Relaxed structures: P41212 SiO2(100) on I222 Ag2BaSnSe4(001)

3 cells of SiO2(100) on 2 of Ag2BaSnSe4(001), with [001] along [100]; the film is strained by +4.1% and +0.7% in the plane and −0.5% along its normal. The learned potential PET-MAD placed the film on the substrate, for up to three pairs of terminations. DFT then relaxed up to 6 Å on each side of the interface, with the rest of the substrate held and the rest of the film rigid, and the same atoms of each slab alone.

The interface (24 Ag, 12 Ba, 96 O, 48 Se, 48 Si and 12 Sn atoms), relaxed in r2SCAN+rVV10:
240
Lattice="7.139 0 0 0 14.9571 0 0 0 57.6" pbc="T T F"
Se 5.136 1.505 6.695
Se 1.985 5.999 6.691
Se 5.136 8.983 6.695
Se 1.985 13.478 6.691
Ag 7.13 0.016 6.844
Ag 7.13 7.494 6.844
Sn 3.562 0.009 8.018
Sn 3.562 7.487 8.018
Ba 7.136 3.743 8.305
Ba 7.136 11.222 8.305
Se 2.142 1.494 9.572
Se 4.992 6.001 9.561
Se 2.142 8.972 9.572
Se 4.992 13.48 9.561
Ag 0.001 0.003 9.768
Ag 0.001 7.482 9.768
Ag 3.571 3.747 10.807
Ag 3.571 11.225 10.807
Se 5.676 2.244 10.901
Se 1.458 5.241 10.9
Se 5.676 9.723 10.901
Se 1.458 12.72 10.9
Ba 3.57 0 12.334
Sn 0 3.739 12.334
Ba 3.57 7.479 12.334
Sn 0 11.218 12.334
Se 1.465 2.261 13.787
Ag 3.57 3.739 13.826
Se 5.674 5.218 13.787
Se 1.465 9.739 13.787
Ag 3.57 11.218 13.826
Se 5.674 12.696 13.787
Ag 0 0 15.017
Ag 0 7.479 15.017
Se 5.034 1.479 15.056
Se 2.105 6 15.056
Se 5.034 8.957 15.056
Se 2.105 13.479 15.056
Sn 3.57 0 16.509
Ba 0 3.739 16.509
Sn 3.57 7.479 16.509
Ba 0 11.218 16.509
Ag 0 0 18
Se 2.105 1.479 17.961
Se 5.034 6 17.961
Ag 0 7.479 18
Se 2.105 8.957 17.961
Se 5.034 13.479 17.961
Se 5.674 2.261 19.231
Ag 3.57 3.739 19.192
Se 1.465 5.218 19.231
Se 5.674 9.739 19.231
Ag 3.57 11.218 19.192
Se 1.465 12.696 19.231
Ba 3.57 0 20.683
Sn 0 3.739 20.683
Ba 3.57 7.479 20.683
Sn 0 11.218 20.683
Se 1.465 2.261 22.136
Se 5.674 5.218 22.136
Se 1.465 9.739 22.136
Se 5.674 12.696 22.136
Ag 3.57 3.739 22.175
Ag 3.57 11.218 22.175
Ag 0 0 23.366
Se 5.034 1.479 23.405
Se 2.105 6 23.405
Ag 0 7.479 23.366
Se 5.034 8.957 23.405
Se 2.105 13.479 23.405
Sn 3.57 0 24.858
Ba 0 3.739 24.858
Sn 3.57 7.479 24.858
Ba 0 11.218 24.858
Se 5.107 6.018 26.164
Se 2.119 9.014 26.26
Ag 7.012 14.911 26.317
Se 1.999 1.336 26.363
Ag 0.021 7.504 26.419
Se 4.957 13.41 26.381
Ag 3.677 10.872 27.345
Se 5.608 2.202 27.476
Se 1.458 5.273 27.491
Ag 3.711 4.072 27.702
Se 5.949 9.816 27.703
Se 2.056 12.389 28.616
Sn 6.916 3.943 28.769
Ba 3.52 0.451 29.341
Sn 0.104 11.006 29.517
Se 5.183 5.362 29.788
Ag 3.915 11.873 30.24
Se 6.267 13.208 30.549
Ba 3.815 8.143 30.633
Se 0.401 8.627 30.625
Ag 3.099 4.226 30.74
Se 0.939 2.853 30.799
O 4.039 0.691 31.667
O 4.301 10.352 31.836
O 3.717 6.099 32.164
Si 6.806 3.486 32.677
O 6.232 4.982 32.822
Si 6.941 8.57 32.834
Si 4.905 0.982 32.949
O 5.591 2.469 32.885
Si 6.468 13.348 32.864
O 5.713 7.524 32.987
Si 4.988 6.026 33.111
O 6.172 14.895 33.118
Si 5.013 10.768 33.202
O 6.481 10.04 33.299
O 5.309 12.365 33.396
O 0.775 12.98 33.498
O 0.932 3.221 33.635
O 1.119 8.118 33.635
O 4.143 0.898 34.383
O 4.197 10.33 34.51
O 4.507 5.742 34.648
Si 1.346 12.877 35.032
Si 1.412 2.957 35.149
Si 1.409 7.829 35.205
O 1.926 6.315 35.313
O 1.875 11.367 35.27
O 2.575 13.897 35.28
O 1.79 1.417 35.417
O 2.728 3.858 35.416
Si 3.093 0.462 35.511
Si 3.228 5.389 35.571
Si 3.066 10.341 35.635
O 2.531 8.829 35.758
O 0.112 3.306 36.031
O 0.04 8.11 36.014
O 0.099 13.193 36.014
O 3.754 0.605 36.988
O 3.685 5.613 37.098
O 3.689 10.703 37.069
Si 6.73 3.424 37.541
Si 6.73 8.41 37.541
Si 6.73 13.395 37.541
O 6.204 4.939 37.731
O 6.204 9.925 37.731
O 6.204 14.911 37.731
O 5.481 2.446 37.846
O 5.481 7.431 37.846
O 5.481 12.417 37.846
Si 4.952 0.931 38.034
Si 4.952 5.917 38.034
Si 4.952 10.903 38.034
O 0.866 3.134 38.49
O 0.866 8.12 38.49
O 0.866 13.106 38.49
O 4.429 0.734 39.547
O 4.429 5.72 39.547
O 4.429 10.706 39.547
Si 1.38 2.936 40.006
Si 1.38 7.921 40.006
Si 1.38 12.907 40.006
O 1.904 1.42 40.197
O 1.904 6.405 40.197
O 1.904 11.391 40.197
O 2.628 3.915 40.312
O 2.628 8.9 40.312
O 2.628 13.886 40.312
Si 3.156 0.443 40.499
Si 3.156 5.429 40.499
Si 3.156 10.415 40.499
O 0.104 3.227 40.954
O 0.104 8.212 40.954
O 0.104 13.198 40.954
O 3.679 0.642 42.013
O 3.679 5.628 42.013
O 3.679 10.613 42.013
Si 6.73 3.424 42.471
Si 6.73 8.41 42.471
Si 6.73 13.395 42.471
O 6.204 4.939 42.661
O 6.204 9.925 42.661
O 6.204 14.911 42.661
O 5.481 2.446 42.776
O 5.481 7.431 42.776
O 5.481 12.417 42.776
Si 4.952 0.931 42.964
Si 4.952 5.917 42.964
Si 4.952 10.903 42.964
O 0.866 3.134 43.42
O 0.866 8.12 43.42
O 0.866 13.106 43.42
O 4.429 0.734 44.477
O 4.429 5.72 44.477
O 4.429 10.706 44.477
Si 1.38 2.936 44.936
Si 1.38 7.921 44.936
Si 1.38 12.907 44.936
O 1.904 1.42 45.127
O 1.904 6.405 45.127
O 1.904 11.391 45.127
O 2.628 3.915 45.242
O 2.628 8.9 45.242
O 2.628 13.886 45.242
Si 3.156 0.443 45.429
Si 3.156 5.429 45.429
Si 3.156 10.415 45.429
O 0.104 3.227 45.885
O 0.104 8.212 45.885
O 0.104 13.198 45.885
O 3.67 0.616 46.966
O 3.67 5.602 46.966
O 3.67 10.587 46.966
Si 6.748 3.403 47.408
Si 6.748 8.389 47.408
Si 6.748 13.374 47.408
O 6.214 4.921 47.606
O 6.214 9.907 47.606
O 6.214 14.893 47.606
O 5.468 2.443 47.667
O 5.468 7.428 47.667
O 5.468 12.414 47.667
Si 4.988 0.931 47.867
Si 4.988 5.917 47.867
Si 4.988 10.902 47.867
O 0.881 3.072 48.325
O 0.881 8.057 48.325
O 0.881 13.043 48.325
O 4.389 0.747 49.392
O 4.389 5.732 49.392
O 4.389 10.718 49.392
Si 2.924 0.34 49.808
Si 2.924 5.326 49.808
Si 2.924 10.311 49.808
Si 1.149 2.942 49.955
Si 1.149 7.928 49.955
Si 1.149 12.913 49.955
O 1.819 1.395 50.071
O 2.621 3.818 50.059
O 1.819 6.381 50.071
O 2.621 8.804 50.059
O 1.819 11.366 50.071
O 2.621 13.79 50.059
O 0.008 3.303 50.892
O 0.008 8.288 50.892
O 0.008 13.274 50.892

The strained slab of P41212 SiO2(100) alone (96 O and 48 Si atoms), relaxed in r2SCAN+rVV10:
144
Lattice="7.139 0 0 0 14.9571 0 0 0 32" pbc="T T F"
O 3.536 0.46 6.694
O 3.514 5.505 6.697
O 3.537 10.453 6.692
O 5.399 2.405 7.362
O 6.16 4.979 7.434
O 5.408 7.399 7.378
O 5.407 12.382 7.37
O 6.177 9.971 7.453
O 6.178 14.954 7.456
Si 4.715 0.875 7.558
Si 6.488 3.472 7.62
Si 4.709 5.875 7.558
Si 6.5 8.462 7.63
Si 4.718 10.854 7.559
Si 6.5 13.444 7.628
O 0.804 3.085 8.084
O 0.815 8.069 8.086
O 0.816 13.052 8.085
O 4.484 0.827 9.202
O 4.489 5.801 9.203
O 4.487 10.796 9.203
Si 1.421 2.934 9.601
Si 1.428 7.919 9.605
Si 1.427 12.906 9.605
O 1.913 1.429 9.825
O 2.649 3.934 9.85
O 1.918 6.415 9.83
O 1.917 11.401 9.83
O 2.653 8.921 9.854
O 2.652 13.907 9.856
Si 3.19 0.465 10.077
Si 3.191 5.446 10.078
Si 3.192 10.435 10.078
O 0.114 3.248 10.516
O 0.117 8.234 10.516
O 0.116 13.22 10.516
O 3.668 0.612 11.616
O 3.669 5.593 11.617
O 3.669 10.581 11.618
Si 6.733 3.412 12.046
Si 6.733 8.398 12.046
Si 6.733 13.383 12.046
O 6.207 4.927 12.236
O 6.207 9.913 12.236
O 6.207 14.899 12.236
O 5.484 2.433 12.351
O 5.484 7.419 12.351
O 5.484 12.405 12.351
Si 4.955 0.919 12.539
Si 4.955 5.905 12.539
Si 4.955 10.89 12.539
O 0.869 3.122 12.994
O 0.869 8.108 12.994
O 0.869 13.093 12.994
O 4.432 0.722 14.052
O 4.432 5.708 14.052
O 4.432 10.694 14.052
Si 1.383 2.924 14.511
Si 1.383 7.909 14.511
Si 1.383 12.895 14.511
O 1.907 1.408 14.702
O 1.907 6.393 14.702
O 1.907 11.379 14.702
O 2.631 3.903 14.817
O 2.631 8.888 14.817
O 2.631 13.874 14.817
Si 3.159 0.431 15.004
Si 3.159 5.417 15.004
Si 3.159 10.402 15.004
O 0.107 3.214 15.459
O 0.107 8.2 15.459
O 0.107 13.186 15.459
O 3.682 0.63 16.518
O 3.682 5.615 16.518
O 3.682 10.601 16.518
Si 6.733 3.412 16.976
Si 6.733 8.398 16.976
Si 6.733 13.383 16.976
O 6.207 4.927 17.166
O 6.207 9.913 17.166
O 6.207 14.899 17.166
O 5.484 2.433 17.281
O 5.484 7.419 17.281
O 5.484 12.405 17.281
Si 4.955 0.919 17.469
Si 4.955 5.905 17.469
Si 4.955 10.89 17.469
O 0.869 3.122 17.925
O 0.869 8.108 17.925
O 0.869 13.093 17.925
O 4.432 0.722 18.982
O 4.432 5.708 18.982
O 4.432 10.694 18.982
Si 1.383 2.924 19.441
Si 1.383 7.909 19.441
Si 1.383 12.895 19.441
O 1.907 1.408 19.632
O 1.907 6.393 19.632
O 1.907 11.379 19.632
O 2.631 3.903 19.747
O 2.631 8.888 19.747
O 2.631 13.874 19.747
Si 3.159 0.431 19.934
Si 3.159 5.417 19.934
Si 3.159 10.402 19.934
O 0.107 3.214 20.389
O 0.107 8.2 20.389
O 0.107 13.186 20.389
O 3.672 0.604 21.471
O 3.672 5.589 21.471
O 3.672 10.575 21.471
Si 6.751 3.391 21.913
Si 6.751 8.377 21.913
Si 6.751 13.362 21.913
O 6.217 4.909 22.111
O 6.217 9.895 22.111
O 6.217 14.88 22.111
O 5.471 2.43 22.172
O 5.471 7.416 22.172
O 5.471 12.402 22.172
Si 4.991 0.919 22.372
Si 4.991 5.905 22.372
Si 4.991 10.89 22.372
O 0.883 3.06 22.829
O 0.883 8.045 22.829
O 0.883 13.031 22.829
O 4.392 0.735 23.897
O 4.392 5.72 23.897
O 4.392 10.706 23.897
Si 2.927 0.328 24.312
Si 2.927 5.313 24.312
Si 2.927 10.299 24.312
Si 1.151 2.93 24.46
Si 1.151 7.915 24.46
Si 1.151 12.901 24.46
O 1.822 1.383 24.576
O 2.624 3.806 24.564
O 1.822 6.368 24.576
O 2.624 8.792 24.564
O 1.822 11.354 24.576
O 2.624 13.777 24.564
O 0.011 3.291 25.397
O 0.011 8.276 25.397
O 0.011 13.262 25.397

The interface (24 Ag, 12 Ba, 96 O, 48 Se, 48 Si and 12 Sn atoms), relaxed in r2SCAN+rVV10:
240
Lattice="7.139 0 0 0 14.9571 0 0 0 60.48" pbc="T T F"
Se 5.136 1.505 7.879
Se 1.985 5.999 7.876
Se 5.136 8.983 7.879
Se 1.985 13.478 7.876
Ag 7.13 0.016 8.028
Ag 7.13 7.494 8.028
Sn 3.562 0.009 9.202
Sn 3.562 7.487 9.202
Ba 7.136 3.743 9.489
Ba 7.136 11.222 9.489
Se 4.992 6.001 10.745
Se 4.992 13.48 10.745
Se 2.142 1.494 10.756
Se 2.142 8.972 10.756
Ag 0.001 0.003 10.952
Ag 0.001 7.482 10.952
Ag 3.571 3.747 11.991
Ag 3.571 11.225 11.991
Se 5.676 2.244 12.086
Se 1.458 5.241 12.084
Se 5.676 9.723 12.086
Se 1.458 12.72 12.084
Ba 3.57 0 13.518
Sn 0 3.739 13.518
Ba 3.57 7.479 13.518
Sn 0 11.218 13.518
Se 1.465 2.261 14.971
Ag 3.57 3.739 15.01
Se 5.674 5.218 14.971
Se 1.465 9.739 14.971
Ag 3.57 11.218 15.01
Se 5.674 12.696 14.971
Ag 0 0 16.201
Se 5.034 1.479 16.24
Se 2.105 6 16.24
Ag 0 7.479 16.201
Se 5.034 8.957 16.24
Se 2.105 13.479 16.24
Sn 3.57 0 17.693
Ba 0 3.739 17.693
Sn 3.57 7.479 17.693
Ba 0 11.218 17.693
Se 2.105 1.479 19.145
Se 5.034 6 19.145
Se 2.105 8.957 19.145
Se 5.034 13.479 19.145
Ag 0 0 19.185
Ag 0 7.479 19.185
Se 5.674 2.261 20.415
Ag 3.57 3.739 20.376
Se 1.465 5.218 20.415
Se 5.674 9.739 20.415
Ag 3.57 11.218 20.376
Se 1.465 12.696 20.415
Ba 3.57 0 21.867
Sn 0 3.739 21.867
Ba 3.57 7.479 21.867
Sn 0 11.218 21.867
Se 1.465 2.261 23.32
Se 5.674 5.218 23.32
Se 1.465 9.739 23.32
Se 5.674 12.696 23.32
Ag 3.57 3.739 23.359
Ag 3.57 11.218 23.359
Ag 0 0 24.55
Se 5.034 1.479 24.589
Se 2.105 6 24.589
Ag 0 7.479 24.55
Se 5.034 8.957 24.589
Se 2.105 13.479 24.589
Sn 3.57 0 26.042
Ba 0 3.739 26.042
Sn 3.57 7.479 26.042
Ba 0 11.218 26.042
Se 5.036 5.942 27.447
Se 2.052 9.011 27.376
Se 2.154 1.466 27.544
Ag 7.121 7.464 27.519
Ag 7.103 0.105 27.609
Se 5.019 13.535 27.555
Ag 3.52 11.292 28.434
Se 1.529 5.291 28.603
Se 5.62 9.764 28.594
Se 1.307 12.589 28.823
Ag 3.704 3.629 28.853
Se 5.93 2.261 29.201
Ba 3.555 7.569 29.915
Sn 0.464 3.78 30.317
Sn 6.833 11.247 30.275
Ba 2.998 14.509 30.777
Ag 3.103 10.801 31.21
Se 2.506 2.735 31.375
Se 0.853 9.308 31.55
Se 5.222 12.229 31.849
Ag 4.093 4.588 31.965
O 2.945 6.791 32.087
Se 6.552 5.311 32.186
O 2.029 12.675 32.235
O 1.262 0.559 33.242
Si 2.587 6.877 33.619
Si 2.153 12.294 33.764
Si 0.908 9.502 33.906
Si 0.595 4.659 34.062
O 2.013 5.41 34.086
O 1.505 8.02 34.115
O 1.939 10.712 34.137
O 0.79 3.064 34.205
Si 1.795 1.796 34.263
O 3.355 2.255 34.416
O 3.611 12.672 34.392
O 3.932 7.177 34.475
O 1.057 13.133 34.641
Si 0.671 14.673 34.577
O 6.791 9.723 34.913
O 6.244 14.755 34.941
O 6.899 5.217 35.302
O 1.412 0.809 35.556
Si 3.99 2.694 35.868
O 4.564 4.203 35.869
Si 4.042 12.615 35.945
Si 4.095 7.622 36.011
O 4.511 9.173 36.107
O 5.342 11.656 36.111
Si 5.827 10.11 36.185
O 5.166 1.703 36.336
Si 5.573 0.146 36.381
Si 5.738 5.185 36.408
O 4.311 14.116 36.49
O 5.244 6.694 36.654
O 2.706 7.341 36.785
O 2.765 12.106 36.787
O 2.744 2.581 36.862
O 6.494 9.862 37.642
O 6.46 14.852 37.7
O 6.327 4.718 37.823
Si 2.238 2.088 38.303
Si 2.238 7.074 38.303
Si 2.238 12.06 38.303
O 1.713 0.573 38.493
O 1.713 5.559 38.493
O 1.713 10.544 38.493
O 0.99 3.067 38.608
O 0.99 8.053 38.608
O 0.99 13.038 38.608
Si 0.461 4.581 38.796
Si 0.461 9.567 38.796
Si 0.461 14.553 38.796
O 3.514 2.378 39.251
O 3.514 7.364 39.251
O 3.514 12.35 39.251
O 7.077 4.778 40.309
O 7.077 9.764 40.309
O 7.077 14.749 40.309
Si 4.028 2.577 40.768
Si 4.028 7.562 40.768
Si 4.028 12.548 40.768
O 4.552 4.093 40.959
O 4.552 9.078 40.959
O 4.552 14.064 40.959
O 5.276 1.598 41.074
O 5.276 6.583 41.074
O 5.276 11.569 41.074
Si 5.804 0.083 41.261
Si 5.804 5.069 41.261
Si 5.804 10.055 41.261
O 2.752 2.286 41.716
O 2.752 7.272 41.716
O 2.752 12.257 41.716
O 6.327 4.871 42.775
O 6.327 9.856 42.775
O 6.327 14.842 42.775
Si 2.238 2.088 43.233
Si 2.238 7.074 43.233
Si 2.238 12.06 43.233
O 1.713 0.573 43.423
O 1.713 5.559 43.423
O 1.713 10.544 43.423
O 0.99 3.067 43.538
O 0.99 8.053 43.538
O 0.99 13.038 43.538
Si 0.461 4.581 43.726
Si 0.461 9.567 43.726
Si 0.461 14.553 43.726
O 3.514 2.378 44.182
O 3.514 7.364 44.182
O 3.514 12.35 44.182
O 7.077 4.778 45.239
O 7.077 9.764 45.239
O 7.077 14.749 45.239
Si 4.028 2.577 45.698
Si 4.028 7.562 45.698
Si 4.028 12.548 45.698
O 4.552 4.093 45.889
O 4.552 9.078 45.889
O 4.552 14.064 45.889
O 5.276 1.598 46.004
O 5.276 6.583 46.004
O 5.276 11.569 46.004
Si 5.804 0.083 46.191
Si 5.804 5.069 46.191
Si 5.804 10.055 46.191
O 2.752 2.286 46.647
O 2.752 7.272 46.647
O 2.752 12.257 46.647
O 6.259 4.869 47.73
O 6.259 9.854 47.73
O 6.259 14.84 47.73
Si 2.095 2.033 48.086
Si 2.095 7.019 48.086
Si 2.095 12.004 48.086
O 1.674 0.493 48.219
O 1.674 5.479 48.219
O 1.674 10.464 48.219
O 0.837 2.995 48.315
O 0.837 7.98 48.315
O 0.837 12.966 48.315
Si 0.424 4.53 48.635
Si 0.424 9.515 48.635
Si 0.424 14.501 48.635
O 3.214 2.38 49.231
O 3.214 7.366 49.231
O 3.214 12.351 49.231
Si 4.499 2.784 50.03
Si 4.499 7.77 50.03
Si 4.499 12.756 50.03
O 0.068 4.704 50.179
O 0.068 9.69 50.179
O 0.068 14.675 50.179
O 5.569 1.705 50.303
O 5.569 6.691 50.303
O 5.569 11.676 50.303
O 4.646 4.281 50.418
O 4.646 9.266 50.418
O 4.646 14.252 50.418
Si 5.938 0.233 51.097
Si 5.938 5.219 51.097
Si 5.938 10.204 51.097
O 5.961 0.306 52.606
O 5.961 5.292 52.606
O 5.961 10.278 52.606

The strained slab of P41212 SiO2(100) alone (96 O and 48 Si atoms), relaxed in r2SCAN+rVV10:
144
Lattice="7.139 0 0 0 14.9571 0 0 0 34.56" pbc="T T F"
O 2.589 7.233 6.875
O 2.494 12.365 6.923
O 1.204 0.705 8.286
Si 2.473 7.093 8.372
Si 2.374 12.185 8.419
O 2.047 5.494 8.899
O 1.9 10.6 8.944
O 1.218 7.974 9.159
O 1.204 13.053 9.258
Si 1.909 1.648 9.416
O 3.724 7.366 9.413
Si 0.932 9.495 9.385
O 3.692 12.405 9.407
O 3.435 2.199 9.458
O 0.992 3.034 9.517
Si 0.979 4.595 9.538
Si 0.782 14.551 9.475
O 6.405 14.604 10.031
O 6.789 9.809 10.241
O 6.92 5.226 10.309
O 1.626 0.532 10.589
Si 4.063 2.601 10.914
O 4.609 4.13 10.921
Si 3.989 7.636 10.956
Si 3.973 12.591 10.954
O 4.421 9.171 11.216
O 5.261 1.632 11.338
Si 5.634 0.05 11.386
Si 5.718 5.182 11.421
Si 5.695 10.137 11.416
O 5.26 11.671 11.375
O 4.299 14.114 11.416
O 5.172 6.676 11.511
O 2.659 7.294 11.822
O 2.683 12.15 11.828
O 2.787 2.522 11.905
O 6.354 4.789 12.839
O 6.374 9.821 12.838
O 6.424 14.807 12.78
Si 2.23 2.083 13.361
Si 2.23 7.069 13.361
Si 2.23 12.054 13.361
O 1.704 0.567 13.551
O 1.704 5.553 13.551
O 1.704 10.539 13.551
O 0.982 3.061 13.666
O 0.982 8.047 13.666
O 0.982 13.033 13.666
Si 0.453 4.576 13.854
Si 0.453 9.561 13.854
Si 0.453 14.547 13.854
O 3.505 2.373 14.31
O 3.505 7.358 14.31
O 3.505 12.344 14.31
O 7.068 4.773 15.367
O 7.068 9.758 15.367
O 7.068 14.744 15.367
Si 4.019 2.571 15.826
Si 4.019 7.557 15.826
Si 4.019 12.543 15.826
O 4.543 4.087 16.017
O 4.543 9.073 16.017
O 4.543 14.058 16.017
O 5.267 1.592 16.132
O 5.267 6.578 16.132
O 5.267 11.564 16.132
Si 5.795 0.078 16.319
Si 5.795 5.064 16.319
Si 5.795 10.049 16.319
O 2.744 2.28 16.774
O 2.744 7.266 16.774
O 2.744 12.252 16.774
O 6.319 4.865 17.833
O 6.319 9.851 17.833
O 6.319 14.836 17.833
Si 2.23 2.083 18.291
Si 2.23 7.069 18.291
Si 2.23 12.054 18.291
O 1.704 0.567 18.482
O 1.704 5.553 18.482
O 1.704 10.539 18.482
O 0.982 3.061 18.596
O 0.982 8.047 18.596
O 0.982 13.033 18.596
Si 0.453 4.576 18.784
Si 0.453 9.561 18.784
Si 0.453 14.547 18.784
O 3.505 2.373 19.24
O 3.505 7.358 19.24
O 3.505 12.344 19.24
O 7.068 4.773 20.298
O 7.068 9.758 20.298
O 7.068 14.744 20.298
Si 4.019 2.571 20.756
Si 4.019 7.557 20.756
Si 4.019 12.543 20.756
O 4.543 4.087 20.947
O 4.543 9.073 20.947
O 4.543 14.058 20.947
O 5.267 1.592 21.062
O 5.267 6.578 21.062
O 5.267 11.564 21.062
Si 5.795 0.078 21.25
Si 5.795 5.064 21.25
Si 5.795 10.049 21.25
O 2.744 2.28 21.705
O 2.744 7.266 21.705
O 2.744 12.252 21.705
O 6.25 4.863 22.788
O 6.25 9.849 22.788
O 6.25 14.834 22.788
Si 2.087 2.027 23.144
Si 2.087 7.013 23.144
Si 2.087 11.999 23.144
O 1.666 0.487 23.277
O 1.666 5.473 23.277
O 1.666 10.459 23.277
O 0.828 2.989 23.374
O 0.828 7.975 23.374
O 0.828 12.96 23.374
Si 0.416 4.524 23.693
Si 0.416 9.51 23.693
Si 0.416 14.496 23.693
O 3.206 2.374 24.289
O 3.206 7.36 24.289
O 3.206 12.346 24.289
Si 4.49 2.779 25.088
Si 4.49 7.764 25.088
Si 4.49 12.75 25.088
O 0.06 4.699 25.238
O 0.06 9.684 25.238
O 0.06 14.67 25.238
O 5.561 1.699 25.361
O 5.561 6.685 25.361
O 5.561 11.671 25.361
O 4.638 4.275 25.477
O 4.638 9.261 25.477
O 4.638 14.246 25.477
Si 5.929 0.228 26.155
Si 5.929 5.213 26.155
Si 5.929 10.199 26.155
O 5.953 0.301 27.664
O 5.953 5.286 27.664
O 5.953 10.272 27.664
